Relaxed structures from a DFT study of perovskite CaTiO3 with 1 Nb for Ti and 1 N for O in 8 formula units; lowest arrangement found, stress-free

They can include metastable forms, forms that only their symmetry keeps from distorting, and reference structures, such as a clean host or a free molecule. Many lattices were held, and may come from another functional. Learned potentials proposed many of the starting structures, and made any amorphous part.

A crystal, started in the perovskite structure (8 Ca, 1 N, 1 Nb, 23 O and 7 Ti atoms), relaxed in PBEsol with the lattice free:
40
Lattice="7.639 -0.0751 -0.0013 -0.0754 7.6931 -0.007 -0.0013 -0.007 7.6127" pbc="T T T"
Ca 3.722 0.229 0.009
O 1.711 1.52 0.048
O 6.103 2.055 0.015
Ca 3.597 3.919 0.019
Ca 7.475 3.983 0.017
O 5.432 5.318 0.016
O 2.308 5.964 0.05
O 3.828 2.176 1.617
O 1.586 3.813 1.597
O -0.05 6.071 1.559
O 5.365 7.618 1.614
Ti 5.758 1.907 1.9
Ti 1.904 1.964 1.871
Ti 1.938 5.793 1.937
Ti 5.733 5.762 1.875
O 0.004 1.612 2.226
O 6.019 3.768 2.209
O 3.77 5.414 2.273
O 2.145 7.645 2.266
O 5.383 1.646 3.815
O 2.133 2.313 3.823
Ca 0.105 3.617 3.811
Ca 4.056 3.653 3.788
O 1.412 5.487 3.799
O 5.935 6.056 3.821
Ca 3.96 7.493 3.774
Ca 0.144 7.6 3.771
N 2.235 -0.021 5.427
O -0.014 1.582 5.412
O 6.037 3.756 5.417
O 3.802 5.334 5.371
Ti 1.961 1.95 5.685
Ti 5.781 1.904 5.696
Nb 1.917 5.85 5.692
Ti 5.701 5.759 5.725
O 3.833 2.2 6.044
O 5.34 7.597 6.013
O 1.543 3.777 6.103
O 7.567 5.969 6.103
Ca 7.487 0.09 7.607

A crystal, started in the perovskite structure (8 Ca, 1 N, 1 Nb, 23 O and 7 Ti atoms), relaxed in r2SCAN+rVV10 with the lattice free:
40
Lattice="7.6466 -0.0658 -0.0009 -0.066 7.7005 -0.0063 -0.0009 -0.0063 7.6276" pbc="T T T"
Ca 7.499 0.101 -0.002
Ca 3.734 0.223 0.017
O 1.72 1.533 0.047
O 6.102 2.066 0.017
Ca 3.614 3.922 0.016
Ca 7.494 3.986 0.015
O 5.447 5.344 0.02
O 2.312 5.97 0.051
O 3.837 2.182 1.629
O 1.599 3.819 1.604
O -0.04 6.076 1.571
O 5.388 7.635 1.63
Ti 5.762 1.913 1.905
Ti 1.907 1.964 1.882
Ti 1.937 5.798 1.937
Ti 5.738 5.762 1.879
O 0.007 1.62 2.219
O 6.028 3.783 2.209
O 3.784 5.431 2.273
O 2.156 7.658 2.258
O 5.408 1.66 3.823
O 2.133 2.308 3.828
Ca 0.103 3.632 3.821
Ca 4.048 3.665 3.798
O 1.434 5.495 3.804
O 5.951 6.061 3.832
Ca 3.972 7.518 3.774
Ca 0.134 7.613 3.774
N 2.241 -0.021 5.438
O -0.01 1.584 5.433
O 6.049 3.769 5.441
O 3.817 5.343 5.393
Ti 5.779 1.913 5.713
Ti 1.952 1.952 5.702
Ti 5.714 5.768 5.731
Nb 1.926 5.868 5.703
O 3.843 2.205 6.044
O 5.36 7.612 6.02
O 1.556 3.78 6.102
O 7.583 5.984 6.111

A crystal, started in the perovskite structure (8 Ca, 1 N, 1 Nb, 23 O and 7 Ti atoms), relaxed in LDA with the lattice free:
40
Lattice="7.5656 -0.0837 -0.0013 -0.0842 7.6044 -0.0054 -0.0012 -0.0054 7.5395" pbc="T T T"
Ca 7.395 0.088 -0.001
Ca 3.681 0.223 0.01
O 1.691 1.499 0.043
O 6.057 2.038 0.012
Ca 3.536 3.868 0.024
Ca 7.393 3.926 0.023
O 5.368 5.249 0.013
O 2.301 5.907 0.05
O -0.046 6.018 1.534
O 3.794 2.164 1.593
O 1.568 3.783 1.572
O 5.305 7.538 1.589
Ti 5.687 1.847 1.882
Ti 1.888 1.905 1.875
Ti 1.883 5.698 1.912
Ti 5.658 5.652 1.873
O 0.005 1.597 2.211
O 5.968 3.734 2.194
O 3.736 5.353 2.262
O 2.125 7.574 2.254
Ca 3.922 7.376 3.739
Ca 0.138 7.505 3.735
O 5.327 1.622 3.775
O 2.113 2.308 3.782
Ca 0.096 3.551 3.774
Ca 4.018 3.594 3.753
O 1.376 5.422 3.76
O 5.882 5.999 3.782
O -0.007 1.569 5.347
O 3.764 5.271 5.3
N 2.235 -0.011 5.357
O 5.985 3.723 5.356
Ti 1.915 1.907 5.637
Nb 1.887 5.772 5.641
Ti 5.694 1.854 5.656
Ti 5.642 5.653 5.668
O 3.803 2.188 5.99
O 5.279 7.519 5.962
O 1.528 3.746 6.06
O 7.491 5.909 6.057
